Relaxed surfaces of ZrCr2Te4 (P-3m1)

Miller indices refer to the conventional cell with roughly a = 4.0 Å, c = 12.9 Å. A slab's termination, or an adsorbate's site, needn't be the most stable one. Unless it was free, the lattice is the bulk crystal's, which may come from another functional.

A (0001) slab (2 Cr, 4 Te and 1 Zr atoms, net moment 6.2 μB), relaxed in r2SCAN+rVV10:
7
Lattice="3.9429 0 0 -1.9715 3.4147 0 0 0 24.9038" pbc="T T F"
Te 0 2.276 7.49
Cr 0 0 8.934
Te 1.971 1.138 10.608
Zr 0 0 12.452
Te 0 2.276 14.295
Cr 0 0 15.969
Te 1.971 1.138 17.414

A (10-13) slab (8 Cr, 16 Te and 4 Zr atoms, net moment 26.7 μB), relaxed in r2SCAN+rVV10:
28
Lattice="3.9429 0 0 1.9715 16.6382 0 0 0 27.397" pbc="T T F"
Te 1.971 6.418 7.342
Cr 3.943 8.231 7.716
Te 1.971 10.306 8.009
Te 3.943 3.823 9.813
Cr 1.971 5.658 9.967
Zr 3.943 10.306 10.154
Te 3.943 7.58 10.474
Te 1.971 11.208 12.06
Te 1.971 14.827 12.099
Te 1.971 1.544 12.302
Cr 3.943 13.143 12.443
Cr 3.943 3.367 12.481
Zr 1.971 8.259 12.553
Te 1.971 5.357 12.808
Te 3.943 8.997 14.589
Zr 3.943 6.096 14.844
Cr 1.971 10.988 14.916
Cr 1.971 1.212 14.954
Te 3.943 12.811 15.095
Te 3.943 3.147 15.337
Te 1.971 16.166 15.298
Te 1.971 6.775 16.923
Zr 1.971 4.049 17.243
Cr 3.943 8.697 17.43
Te 1.971 10.532 17.584
Te 3.943 4.049 19.388
Cr 1.971 6.124 19.681
Te 3.943 7.937 20.055

A (01-12) slab (8 Cr, 16 Te and 4 Zr atoms, net moment 26.6 μB), relaxed in r2SCAN+rVV10:
28
Lattice="3.9429 0 0 0 14.7828 0 0 0 30.6797" pbc="T T F"
Te 0 4.693 7.471
Cr 1.971 4.584 9.175
Te 1.971 6.979 10.38
Te 0 14.28 10.594
Te 0 3.629 10.97
Zr 1.971 1.536 11.263
Cr 0 6.253 12.073
Cr 1.971 13.36 12.467
Te 0 8.657 13.338
Zr 0 3.174 13.923
Te 1.971 5.341 13.887
Te 1.971 0.991 13.957
Te 0 12.481 14.089
Cr 1.971 7.946 15.035
Cr 0 14.725 15.645
Te 1.971 10.189 16.591
Te 0 6.897 16.723
Te 0 2.546 16.792
Zr 1.971 4.714 16.756
Te 1.971 14.013 17.342
Cr 0 9.311 18.213
Cr 1.971 1.634 18.606
Zr 0 6.351 19.416
Te 1.971 4.258 19.71
Te 1.971 8.39 20.086
Te 0 0.909 20.299
Cr 0 3.304 21.505
Te 1.971 3.195 23.209

A (20-23) slab (14 Cr, 28 Te and 7 Zr atoms, net moment 46.5 μB), relaxed in r2SCAN+rVV10:
49
Lattice="3.9429 0 0 1.9715 28.1514 0 0 0 28.0023" pbc="T T F"
Te 3.943 10.099 7.585
Cr 1.971 8.05 8.021
Te 3.943 6.218 8.291
Te 1.971 23.388 9.143
Zr 1.971 10.85 9.596
Cr 3.943 21.34 9.621
Te 3.943 15.884 9.9
Te 1.971 19.519 9.936
Cr 1.971 14.371 10.714
Te 1.971 8.392 10.822
Cr 3.943 6.41 11.016
Te 3.943 12.386 11.061
Zr 3.943 24.172 11.149
Te 3.943 1.189 11.432
Te 1.971 4.637 11.501
Cr 3.943 27.826 12.255
Te 3.943 21.729 12.408
Zr 3.943 9.771 12.498
Te 1.971 25.806 12.515
Cr 1.971 19.768 12.662
Te 3.943 18.007 13.12
Te 1.971 14.828 13.353
Te 3.943 7.123 13.784
Cr 3.943 13.069 13.842
Zr 1.971 23.181 14.001
Cr 1.971 5.142 14.16
Te 1.971 11.088 14.218
Te 3.943 3.383 14.65
Te 1.971 0.204 14.882
Cr 1.971 26.594 15.34
Zr 1.971 8.44 15.504
Te 1.971 20.556 15.488
Te 3.943 24.633 15.595
Cr 3.943 18.536 15.747
Te 3.943 13.574 16.501
Te 1.971 17.022 16.57
Te 1.971 5.825 16.941
Zr 3.943 22.19 16.853
Cr 1.971 11.801 16.987
Te 3.943 9.819 17.18
Cr 3.943 3.84 17.289
Te 1.971 2.327 18.102
Te 1.971 26.843 18.066
Zr 3.943 7.361 18.406
Cr 3.943 25.022 18.381
Te 1.971 22.975 18.859
Te 1.971 11.993 19.712
Cr 3.943 10.161 19.981
Te 1.971 8.112 20.418

A (01-11) slab (8 Cr, 16 Te and 4 Zr atoms, net moment 26.5 μB), relaxed in r2SCAN+rVV10:
28
Lattice="3.9429 0 0 -1.9715 13.5481 0 0 0 29.6125" pbc="T T F"
Te 0 4.751 7.33
Cr 1.971 4.223 8.954
Te 1.971 12.523 9.116
Zr 1.971 0.799 10.25
Te 0 2.9 10.484
Te 1.971 6.262 10.703
Cr 0 11.187 10.716
Te 1.971 9.943 12.078
Cr 0 5.172 12.188
Te 0 13.173 12.738
Zr 0 1.743 13.229
Te 1.971 3.852 13.737
Te 0 7.177 14.013
Cr 1.971 11.758 14.122
Cr 1.971 6.094 15.49
Te 0 10.674 15.6
Te 0 0.452 15.876
Zr 1.971 2.56 16.384
Te 0 4.679 16.874
Cr 0 12.68 17.425
Te 1.971 7.909 17.534
Cr 0 6.664 18.896
Te 1.971 11.589 18.91
Te 1.971 1.403 19.129
Zr 0 3.505 19.363
Te 1.971 5.328 20.496
Cr 0 0.08 20.659
Te 0 13.1 22.283

A (10-10) slab (6 Cr, 12 Te and 3 Zr atoms, net moment 19.9 μB), relaxed in r2SCAN+rVV10:
21
Lattice="3.9429 0 0 0 13.1107 0 0 0 24.1058" pbc="T T F"
Te 0 4.808 7.399
Te 0 11.507 7.456
Cr 1.971 9.78 8.644
Cr 1.971 3.675 8.689
Zr 1.971 12.975 9.033
Te 0 8.215 9.617
Te 0 1.887 9.694
Te 1.971 5.121 10.933
Te 1.971 11.171 11.107
Cr 0 3.66 12.027
Zr 0 0 12.053
Cr 0 9.451 12.079
Te 1.971 1.94 12.999
Te 1.971 7.99 13.172
Te 0 11.224 14.411
Te 0 4.895 14.489
Zr 1.971 0.135 15.073
Cr 1.971 9.436 15.417
Cr 1.971 3.33 15.462
Te 0 1.603 16.65
Te 0 8.303 16.707

A (02-21) slab (14 Cr, 28 Te and 7 Zr atoms, net moment 46.5 μB), relaxed in r2SCAN+rVV10:
49
Lattice="3.9429 0 0 -1.9715 26.4428 0 0 0 28.6946" pbc="T T F"
Te 0 4.555 7.223
Te 1.971 25.039 8.33
Cr 1.971 3.835 8.772
Te 1.971 18.511 9.139
Zr 1.971 0.278 9.662
Cr 0 23.527 9.767
Te 1.971 12.192 9.965
Te 0 2.338 10.135
Cr 0 17.562 10.569
Te 1.971 5.66 10.742
Te 1.971 22.134 10.972
Cr 0 10.622 11.35
Zr 0 13.835 11.361
Te 1.971 15.918 11.787
Te 0 25.27 12
Cr 0 4.399 12.086
Te 1.971 9.191 12.515
Te 0 19.269 12.627
Zr 0 0.876 12.731
Cr 1.971 23.709 13.214
Te 1.971 2.912 13.479
Te 0 12.288 13.634
Cr 1.971 17.947 13.885
Te 0 6.179 14.13
Zr 1.971 14.324 14.347
Te 0 22.469 14.565
Cr 1.971 10.701 14.81
Te 0 16.359 15.06
Te 1.971 25.736 15.216
Cr 1.971 4.938 15.481
Zr 1.971 1.329 15.963
Te 0 9.378 16.068
Te 1.971 19.456 16.18
Cr 0 24.248 16.609
Te 0 3.377 16.694
Te 1.971 12.73 16.907
Zr 0 14.813 17.333
Cr 0 18.025 17.345
Te 1.971 6.514 17.723
Te 1.971 22.988 17.952
Cr 0 11.086 18.126
Te 0 26.31 18.56
Te 1.971 16.455 18.73
Cr 0 5.121 18.928
Zr 0 1.927 19.032
Te 1.971 10.137 19.555
Cr 1.971 24.812 19.923
Te 1.971 3.608 20.365
Te 0 24.092 21.472

A (20-21) slab (14 Cr, 28 Te and 7 Zr atoms, net moment 46.3 μB), relaxed in r2SCAN+rVV10:
49
Lattice="3.9429 0 0 1.9715 26.4428 0 0 0 27.8913" pbc="T T F"
Te 3.943 11.204 7.467
Te 3.943 17.493 8.276
Cr 1.971 9.341 8.427
Te 3.943 7.647 9.171
Zr 1.971 12.46 9.21
Te 3.943 24.136 9.177
Cr 1.971 16.199 9.398
Te 1.971 4.072 9.969
Cr 1.971 22.261 10.124
Te 3.943 14.34 10.216
Te 3.943 20.578 10.881
Zr 1.971 25.387 10.932
Te 1.971 10.395 11.032
Cr 3.943 2.767 11.092
Cr 3.943 8.554 11.744
Te 1.971 17.252 11.846
Te 1.971 0.864 11.854
Zr 3.943 12.183 12.239
Te 1.971 6.982 12.667
Te 1.971 23.326 12.748
Cr 3.943 15.661 12.759
Te 3.943 3.882 13.515
Cr 3.943 21.5 13.476
Te 1.971 13.833 13.649
Zr 3.943 25.12 13.946
Te 3.943 9.964 14.242
Cr 1.971 2.297 14.415
Te 1.971 19.915 14.376
Te 3.943 0.471 15.143
Cr 1.971 8.136 15.133
Te 3.943 16.815 15.224
Zr 1.971 11.614 15.652
Te 3.943 6.545 16.045
Te 3.943 22.933 16.037
Cr 1.971 15.243 16.147
Cr 1.971 21.03 16.8
Te 3.943 13.402 16.859
Te 1.971 3.219 17.01
Zr 1.971 24.853 16.959
Te 1.971 9.457 17.675
Cr 3.943 1.536 17.767
Te 3.943 19.725 17.922
Cr 3.943 7.598 18.493
Zr 3.943 11.338 18.681
Te 1.971 16.15 18.72
Te 3.943 26.104 18.714
Cr 3.943 14.456 19.464
Te 1.971 6.304 19.616
Te 1.971 12.593 20.424
